Relaxed structures: amorphous Si80Zr15Mg5 oxide

A learned potential made each cell by melting and quenching, and DFT then relaxed it at 0 K.

A cell of the glass, with its volume free (Mg2O66Si27Zr5), relaxed in r2SCAN+rVV10:
100
Lattice="11.1475 0 0 0 11.1475 0 0 0 11.1475" pbc="T T T"
Si 4.273 6.825 0.037
Si 1.45 4.178 0.224
O 5.205 2.313 0.426
Si 6.777 2.783 0.425
O 8.364 7.636 0.484
O 2.184 9.383 0.563
O 0.632 2.828 0.736
O 4.561 8.278 0.711
Si 3.851 9.721 0.847
O 2.741 1.392 0.922
O 4.603 5.613 0.981
O 6.809 4.26 1.114
Si 8.319 9.136 1.116
O 9.905 9.676 1.183
O 7.604 1.899 1.545
O 1.754 5.032 1.572
Si 1.416 1.861 1.765
Si 5.612 4.9 1.993
O 0.471 0.529 2.128
O 4.067 10.277 2.307
O 7.582 9.132 2.468
O 4.869 3.706 2.792
Si 8.312 2.013 3.003
O 9.54 3.082 3.009
O 6.082 6.029 3.032
O 1.679 2.828 3.056
Si 1.517 4.53 3.094
O 9.064 0.54 3.214
Si 10.63 0.109 3.441
O 0.045 5.038 3.4
O 8.579 5.516 3.366
O 6.108 0.129 3.743
O 3.571 1.183 3.73
O 10.614 9.677 3.744
Si 4.56 11.046 3.704
Si 9.741 4.493 3.813
Mg 7.626 10.204 3.969
O 2.616 4.768 4.229
Si 7.211 5.874 4.171
Zr 3.801 3.063 4.266
O 7.497 2.312 4.361
O 0.025 0.877 4.776
O 7.328 7.21 5.029
O 10.536 7.38 5.13
O 4.174 10.214 5.088
O 6.828 4.664 5.182
Si 10.2 8.955 5.199
O 9.759 4.432 5.423
O 8.634 9.401 5.486
O 5.176 2.741 5.636
Si 6.759 3.094 5.597
Si 0.506 0.168 6.168
O 0.05 9.781 6.205
O 2.114 0.271 6.264
Si 3.3 10.301 6.421
Zr 10.23 5.989 6.582
O 2.668 8.823 6.6
Zr 7.638 7.905 6.83
O 7.453 2.824 7.059
O 8.279 5.93 7.308
O 5.744 7.581 7.372
O 11.02 0.859 7.502
O 9.657 8.033 7.454
O 0.353 4.914 7.637
O 3.324 6.506 7.715
Si 2.388 7.815 7.805
O 4.014 10.728 7.845
O 5.591 4.98 7.995
O 0.791 7.535 7.99
Si 4.915 6.438 8.163
Zr 7.442 4.433 8.508
O 7.907 11.006 8.471
Mg 8.377 1.727 8.571
O 9.56 3.521 8.79
O 0.969 2.675 8.944
Si 11.117 3.996 8.898
Si 10.578 8.05 8.857
Si 0.549 1.139 8.96
O 7.688 8.315 9.172
O 2.776 8.632 9.192
O 1.763 0.046 9.328
Si 3.463 0.075 9.285
O 3.754 1.643 9.53
O 9.916 9.542 9.477
Si 8.235 9.871 9.497
O 9.818 6.797 9.597
O 4.95 6.788 9.752
O 7.307 2.777 10.031
O 7.474 5.717 10.015
Si 8.305 7.048 10.15
O 10.652 0.792 10.161
O 0.492 4.804 10.247
O 0.467 8.341 10.328
Si 2.041 8.178 10.559
O 4.143 10.545 10.615
O 2.933 3.708 10.864
Si 3.704 2.294 11.019
O 2.628 6.777 11.006
O 7.793 10.126 11.034
Zr 0.068 10.287 11.138

A cell of the glass, with its volume free (Mg2O66Si27Zr5), relaxed in r2SCAN+rVV10:
100
Lattice="11.0498 0 0 0 11.0498 0 0 0 11.0498" pbc="T T T"
Si 3.271 1.01 0.126
Mg 5.452 4.492 0.164
O 5.668 8.49 0.296
O 4.058 10.695 0.526
O 7.283 0.189 0.671
O 3.302 5.069 0.804
O 9.947 4.111 0.941
O 0.452 8.56 0.99
O 0.992 6.144 1.08
Si 0.053 10.12 1.08
O 2.498 1.737 1.346
O 6.829 3.91 1.325
O 7.371 6.816 1.292
O 9.629 10.39 1.643
Si 8.311 0.274 1.927
Si 1.266 7.526 1.895
O 2.93 7.474 1.947
O 8.682 1.811 2.081
O 1.225 10.674 2.062
Si 3.55 5.983 2.218
Zr 8.45 3.754 2.251
O 5.146 5.953 2.319
Si 1.661 1.09 2.589
Si 6.646 6.521 2.719
O 0.271 1.796 2.983
O 7.528 10.707 3.172
O 0.821 7.666 3.438
O 2.829 5.367 3.537
O 7.577 5.51 3.606
O 6.524 7.82 3.664
O 2.681 1.093 3.832
O 0.64 4.014 4.004
O 4.472 10.193 4.031
Si 10.832 2.654 4.277
O 9.281 3.134 4.285
Zr 6.374 9.869 4.499
Si 1.852 4.773 4.688
Si 3.259 10.956 4.777
O 8.519 8.775 5.115
O 1.978 9.999 5.073
Zr 1.571 8.13 5.194
O 3.431 7.574 5.414
Zr 7.597 6.894 5.484
O 0.149 1.776 5.605
O 1.11 5.955 5.632
O 2.582 3.768 5.681
O 9.431 5.926 5.678
O 6.396 0.423 5.786
O 5.676 6.091 5.841
O 4.969 2.777 6.063
Mg 8.823 3.761 6.081
O 5.928 8.556 6.085
O 3.786 0.47 6.2
Si 4.798 7.412 6.247
O 9.812 10.852 6.229
Si 9.38 9.339 6.328
Si 5.214 1.21 6.52
Si 10.761 5.507 6.525
O 10.864 8.514 6.536
Si 3.73 3.595 6.785
O 10.649 3.977 6.776
Si 10.442 1.143 6.885
O 9.131 1.975 7.394
O 4.186 4.983 7.396
O 7.542 6.52 7.447
O 7.504 3.807 7.642
O 8.528 8.973 7.636
O 10.983 6.332 7.919
O 4.409 7.375 7.876
Si 0.254 7.885 8.046
O 1.86 8.167 7.958
O 5.409 1.347 8.136
O 3.304 2.758 8.143
Zr 6.074 5.374 8.077
O 0.304 0.776 8.174
Si 8.38 2.815 8.608
Si 3.17 7.72 8.882
Si 4.641 2.456 9.046
O 10.467 8.547 9.228
Si 8.882 8.975 9.206
O 5.505 3.785 9.374
O 9.408 3.739 9.457
O 7.596 1.771 9.576
O 8.661 10.501 9.643
O 3.685 8.989 9.713
O 5.979 10.487 9.707
Si 0.672 0.848 9.757
O 2.581 6.54 9.844
O 2.279 0.787 9.916
Si 7.338 0.26 10.128
O 6.067 6.157 10.109
O 8.007 7.984 10.095
O 0.959 4.446 10.261
O 0.009 2.101 10.512
O 4.376 2.037 10.596
Si 10.585 3.648 10.595
Si 4.87 9.68 10.594
O 0.166 10.638 10.614
Si 6.778 7.365 10.937
Si 1.929 5.523 10.956

A cell of the glass, with its volume free (MgO65Si27Zr5), relaxed in r2SCAN+rVV10:
98
Lattice="11.1834 0 0 0 11.1834 0 0 0 11.1834" pbc="T T T"
Si 2.439 9.003 0.003
O 3.474 7.78 0.267
Si 7.191 9.108 0.3
Si 9.718 7.574 0.628
O 8.783 8.895 0.618
O 10.617 3.197 0.653
O 6.545 1.989 0.872
O 8.831 6.225 0.896
Si 2.943 6.388 1.034
Zr 4.91 3.515 1.247
O 6.773 5.024 1.228
O 4.04 5.325 1.439
O 3.428 2.262 1.472
O 1.725 9.315 1.453
O 6.348 8.816 1.652
Zr 2.734 0.431 1.841
O 0.75 0.879 1.817
O 10.847 7.677 1.761
O 4.614 10.755 2
Si 8.147 5.291 2.108
O 2.112 6.886 2.338
Zr 10.755 2.296 2.359
Si 1.079 8.118 2.39
Mg 7.476 2.375 2.535
O 8.762 3.873 2.535
Si 5.736 9.889 2.715
O 9.04 1.173 2.858
O 5.697 3.218 3.12
O 7.05 10.813 3.106
O 0.927 3.27 3.393
O 8.025 6.298 3.373
O 9.656 9.795 3.462
Si 8.575 10.992 3.624
O 2.667 0.063 3.757
O 0.853 8.679 3.857
O 5.184 9.101 4.034
O 3.306 3.914 4.392
Si 4.79 3.208 4.486
Si 10.594 8.972 4.523
Si 1.808 3.334 4.727
O 4.577 1.638 4.832
Si 8.38 7.018 4.787
O 9.911 7.539 4.833
O 7.482 8.366 4.964
Si 3.195 0.782 5.076
O 8.515 0.106 5.188
O 2.059 1.885 5.439
Si 5.904 8.51 5.368
O 5.676 4.031 5.53
O 0.832 4.1 5.792
O 10.935 9.834 5.833
O 10.035 2.141 5.943
O 5.43 7.048 5.878
O 8.058 6.009 6.009
O 3.49 10.916 6.257
Si 8.932 1.012 6.435
O 5.752 9.583 6.576
Si 10.968 3.263 6.708
Zr 6.31 5.44 6.688
O 7.605 1.719 6.895
Si 4.778 10.691 7.221
O 9.99 4.348 7.418
Si 10.791 10.137 7.404
O 5.46 0.889 7.595
O 9.544 11.174 7.564
O 0.699 2.388 7.706
O 7.37 3.824 7.898
Si 6.46 2.184 7.983
O 0.888 10.915 8.009
O 5.065 3.21 8.067
O 10.713 8.703 8.162
Si 8.822 4.194 8.539
Si 1.121 1.185 8.668
O 5.55 5.778 8.656
O 1.051 6.481 8.732
O 4.181 10.167 8.668
Si 4.658 4.421 9.038
O 3.082 4.742 9.013
O 2.69 1.219 9.068
Si 0.281 7.806 9.275
O 8.415 5.528 9.38
O 7.022 1.734 9.466
O 9.391 3.055 9.537
Si 1.67 5.267 9.631
Si 3.713 0.143 9.689
O 0.628 4.07 9.703
O 0.257 1.448 10.02
O 1.4 8.72 10.016
Si 10.821 2.934 10.288
O 10.381 7.361 10.369
O 4.829 0.958 10.475
O 5.322 4.216 10.502
Zr 6.844 5.906 10.495
O 6.776 7.873 10.496
Si 6.429 1 10.772
O 2.979 10.52 10.938
O 6.986 10.649 10.968
O 1.889 5.777 11.148

A cell of the glass, with its volume free (Mg2O66Si27Zr5), relaxed in r2SCAN+rVV10:
100
Lattice="11.6079 0 0 0 11.6079 0 0 0 11.6079" pbc="T T T"
O 7.607 1.703 0.037
O 4.363 9.844 0.244
Si 7.083 3.13 0.436
O 4.203 5.204 0.617
O 8.25 10.839 0.606
Si 4.156 11.405 0.704
O 2.256 8.344 0.934
O 2.646 0.032 1.156
O 5.694 3.088 1.173
O 8.204 4.134 1.191
O 8.795 7.215 1.27
Si 10.546 1.431 1.476
O 10.529 3.055 1.692
Si 4.501 4.085 1.767
O 5.12 0.046 2.011
O 0.333 0.886 1.959
Mg 2.167 1.735 2.117
O 3.233 3.258 2.134
Si 8.708 10.992 2.154
O 9.211 0.933 2.298
Si 9.382 3.915 2.399
Si 2.069 7.883 2.476
Mg 1.387 10.899 2.547
O 9.886 5.401 2.673
O 9.936 10.095 2.651
O 1.047 6.663 2.813
Si 8.953 6.741 2.812
O 5.293 4.878 2.938
O 3.528 7.471 3.108
O 1.348 9.088 3.301
O 7.549 10.659 3.28
O 7.501 6.313 3.382
O 8.645 3.251 3.632
O 2.354 0.655 3.734
Zr 5.841 0.025 3.818
O 9.746 7.741 3.805
Si 6.234 5.542 4.052
O 6.488 1.823 4.207
Zr 0.085 7.292 4.441
Zr 9.418 9.871 4.622
Si 3.838 7.142 4.677
Si 7.507 2.963 4.754
O 5.359 6.615 4.862
O 6.768 4.373 5.041
O 9.285 0.132 5.227
O 10.98 5.605 5.167
Si 2.076 0.646 5.299
O 2.776 6.101 5.33
O 5 10.792 5.425
O 3.732 8.511 5.495
O 11.129 9.318 5.538
O 0.506 0.885 5.662
O 2.398 10.755 5.809
O 8.177 9.064 5.936
O 2.949 1.757 6.128
O 8.238 2.448 6.085
O 11.054 3.203 6.089
Si 3.769 9.979 6.128
O 0.717 7.424 6.448
Si 8.86 1.012 6.505
Si 10.849 4.745 6.524
Si 11.525 1.844 6.827
Si 11.519 8.719 7.032
O 9.405 4.972 7.215
Zr 2.18 5.797 7.234
O 7.668 0.239 7.254
Si 8.424 8.566 7.444
O 10.168 1.201 7.458
Si 2.672 2.371 7.627
O 0.389 5.09 7.604
O 7.831 7.072 7.602
O 3.008 3.952 7.666
O 3.679 9.748 7.748
O 10.057 8.536 7.761
O 1.077 2.099 7.929
O 0.97 9.455 7.997
O 7.035 4.628 8.22
Si 8.318 5.644 8.165
O 2.646 7.363 8.343
Si 2.46 8.97 8.521
O 7.612 9.528 8.488
Si 7.312 11.116 8.635
O 3.498 1.422 8.68
O 5.787 11.524 8.994
O 5.677 2.542 9.32
Si 6.072 4.085 9.378
Si 4.844 1.137 9.522
O 8.353 0.086 9.735
O 4.902 5.155 9.707
O 8.874 5.929 9.684
O 2.471 9.377 10.089
O 7.053 4.123 10.736
O 3.962 7.415 10.803
Si 4.811 6.1 11.047
O 4.556 0.809 11.079
Si 8.623 0.494 11.242
Si 3.27 8.761 11.346
O 6.321 6.617 11.402
O 10.135 1.029 11.532
Zr 8.115 5.989 11.479

A cell of the glass, with its volume free (Mg2O66Si27Zr5), relaxed in r2SCAN+rVV10:
100
Lattice="11.6744 0 0 0 11.6744 0 0 0 11.6744" pbc="T T T"
O 2.115 5.699 0.011
O 11.023 3.504 0.107
O 2.671 8.224 0.472
O 0.126 7.575 0.577
O 6.14 11.535 0.631
O 1.101 10.267 0.652
O 3.952 3.915 0.774
Si 1.627 7.027 0.762
Si 10.23 7.251 0.966
Si 4.962 2.728 1.141
O 3.716 10.604 1.105
Zr 11.499 11.663 1.198
Si 2.438 9.64 1.257
O 10.319 5.762 1.494
Si 4.967 11.414 1.717
O 4.235 1.36 1.827
Zr 10.471 3.88 1.958
O 8.472 3.95 2.127
O 9.552 8.198 2.111
O 9.839 11.106 2.108
O 5.904 3.169 2.391
O 1.843 6.633 2.387
O 10.536 1.852 2.476
O 1.179 0.502 2.554
O 6.349 5.718 2.55
O 1.871 3.221 2.835
Si 7.071 4.279 2.758
O 2.292 9.193 2.846
O 4.266 7.425 2.956
Si 9.6 0.694 3.094
O 5.459 10.985 3.138
O 8.058 1.208 3.214
Zr 2.624 1.347 3.391
Si 2.717 7.737 3.392
Si 5.101 6.157 3.54
O 11.421 4.776 3.747
Zr 1.899 4.899 3.737
O 4.109 4.876 3.723
Si 9.042 8.079 3.66
O 7.446 8.209 3.963
O 9.516 6.63 4.177
O 7.054 4.025 4.399
O 9.664 9.295 4.537
O 10.061 0.209 4.597
Mg 5.104 3.231 4.55
O 3.148 11.515 4.573
Si 7.441 1.078 4.715
O 5.869 1.396 4.821
O 2.317 7.123 4.795
Si 10.518 5.594 4.924
O 5.716 6.567 4.983
O 3.266 2.447 5.096
O 7.661 11.168 5.139
Zr 4.94 11.088 5.167
Si 6.454 7.997 5.255
Si 9.252 10.65 5.29
O 5.354 9.153 5.386
O 9.503 4.429 5.485
O 8.255 2.118 5.67
Si 8.099 3.726 5.665
O 2.12 4.63 5.703
O 11.449 6.253 5.98
Si 3.053 3.464 6.335
O 4.657 3.944 6.484
Mg 1.564 6.383 6.54
O 7.301 7.86 6.637
O 7.259 4.213 6.947
O 9.499 10.491 6.863
O 5.004 11.642 7.141
Si 5.842 3.827 7.632
O 2.403 3.042 7.732
O 7.519 0.35 7.795
O 5.84 2.318 8.14
Si 8.571 10.851 8.143
Si 5.975 0.7 8.17
O 2.022 5.669 8.247
Si 7.434 7.991 8.244
O 7.752 9.535 8.624
Si 1.915 4.205 8.832
O 5.574 4.868 8.794
O 8.664 7.062 8.753
O 6.1 7.448 9.044
O 9.56 11.444 9.257
O 0.445 3.781 9.369
O 9.822 2.5 9.604
O 5.808 0.318 9.749
Si 5.917 6.035 9.852
O 3.009 3.949 10.031
O 9.888 5.087 9.995
Si 10.742 3.721 10.194
Si 8.839 6.284 10.169
Si 9.562 1.038 10.26
O 7.344 5.738 10.588
O 4.672 5.948 10.898
O 8.096 1.07 10.986
Si 6.508 0.868 11.093
O 10.793 0.767 11.245
Si 3.464 4.901 11.229
O 9.349 7.348 11.286
O 5.813 2.292 11.531

A cell of the glass, with its volume free (MgO65Si27Zr5), relaxed in r2SCAN+rVV10:
98
Lattice="11.1412 0 0 0 11.1412 0 0 0 11.1412" pbc="T T T"
Si 8.227 3.221 0.005
O 2.199 6.145 0.014
O 4.87 9.739 0.298
O 8.543 4.713 0.548
Si 9.728 5.825 0.517
O 3.535 3.086 0.625
O 9.678 9.61 0.72
O 2.265 0.738 0.952
O 11.01 5.101 1.124
O 8.215 2.119 1.169
O 0.654 2.686 1.435
Si 5.329 5.787 1.521
O 9.493 7.109 1.452
O 6.917 10.922 1.504
O 4.663 0.933 1.58
Si 2.427 6.344 1.611
Si 5.317 10.607 1.603
O 4 6.653 1.846
O 6.599 6.707 1.865
Si 9.445 8.622 2.012
Si 0.668 4.155 2.116
Si 7.667 1.027 2.217
Si 1.431 1.442 2.154
O 2.138 4.869 2.29
O 1.491 7.462 2.264
Zr 4.333 2.684 2.415
O 5.329 4.403 2.363
O 8.013 8.644 2.818
O 0.505 0.418 2.889
O 4.908 9.897 3.001
O 6.472 1.831 3.11
O 8.796 0.55 3.22
O 2.454 2.237 3.225
Si 7.102 7.362 3.245
O 10.493 9.031 3.199
O 0.09 3.969 3.612
O 7.918 6.238 4.073
Zr 1.203 8.249 4.12
O 5.834 7.763 4.155
O 3.181 8.366 4.347
Si 4.691 8.921 4.304
Zr 10.338 10.943 4.298
O 7.715 3.585 4.47
Si 6.66 2.388 4.634
O 5.057 2.696 5.004
Zr 1.006 3.087 5.112
Si 8.067 5.034 5.124
O 0.845 9.944 5.211
O 0.471 6.818 5.251
O 0.036 1.455 5.42
O 7.072 1.246 5.641
O 9.547 5.113 5.7
O 2.616 1.863 5.82
O 5.011 9.591 5.756
O 9.187 10.823 5.963
Mg 1.468 0.292 6.248
Si 4.017 2.498 6.283
O 7.002 5.018 6.342
Si 10.895 5.799 6.286
O 0.718 4.496 6.49
Si 8.035 0.494 6.7
O 3.635 4.01 6.747
O 7.264 7.51 7.082
O 4.535 1.444 7.427
O 4.989 6.245 7.413
Zr 6.076 9.068 7.403
Si 6.637 6.091 7.484
O 10.439 6.643 7.606
O 7.16 10.622 7.591
O 8.487 1.681 7.723
Si 3.97 5.078 7.932
O 2.199 0.281 8.199
O 10.928 1.332 8.404
Si 3.844 0.508 8.557
O 2.72 5.843 8.584
O 4.457 10.149 8.687
O 7 5.463 8.939
Si 9.409 1.491 9.017
O 4.746 4.135 9
Si 10.568 7.317 9.064
Si 0.997 0.764 9.299
O 0.988 7.623 9.332
O 5.984 8.361 9.343
O 9.855 8.769 9.309
Si 2.357 6.912 9.763
O 9.089 0.123 9.851
Si 6.002 4.61 9.911
O 3.424 8.104 9.948
O 4.021 1.118 10.021
O 1.673 2.032 10.019
O 9.291 2.762 10.004
Si 4.713 9.047 10.002
O 9.975 6.266 10.134
O 0.433 10.653 10.165
Si 10.037 10.027 10.331
O 6.743 3.298 10.49
Si 2.942 1.793 11.036
O 5.404 5.537 11.07
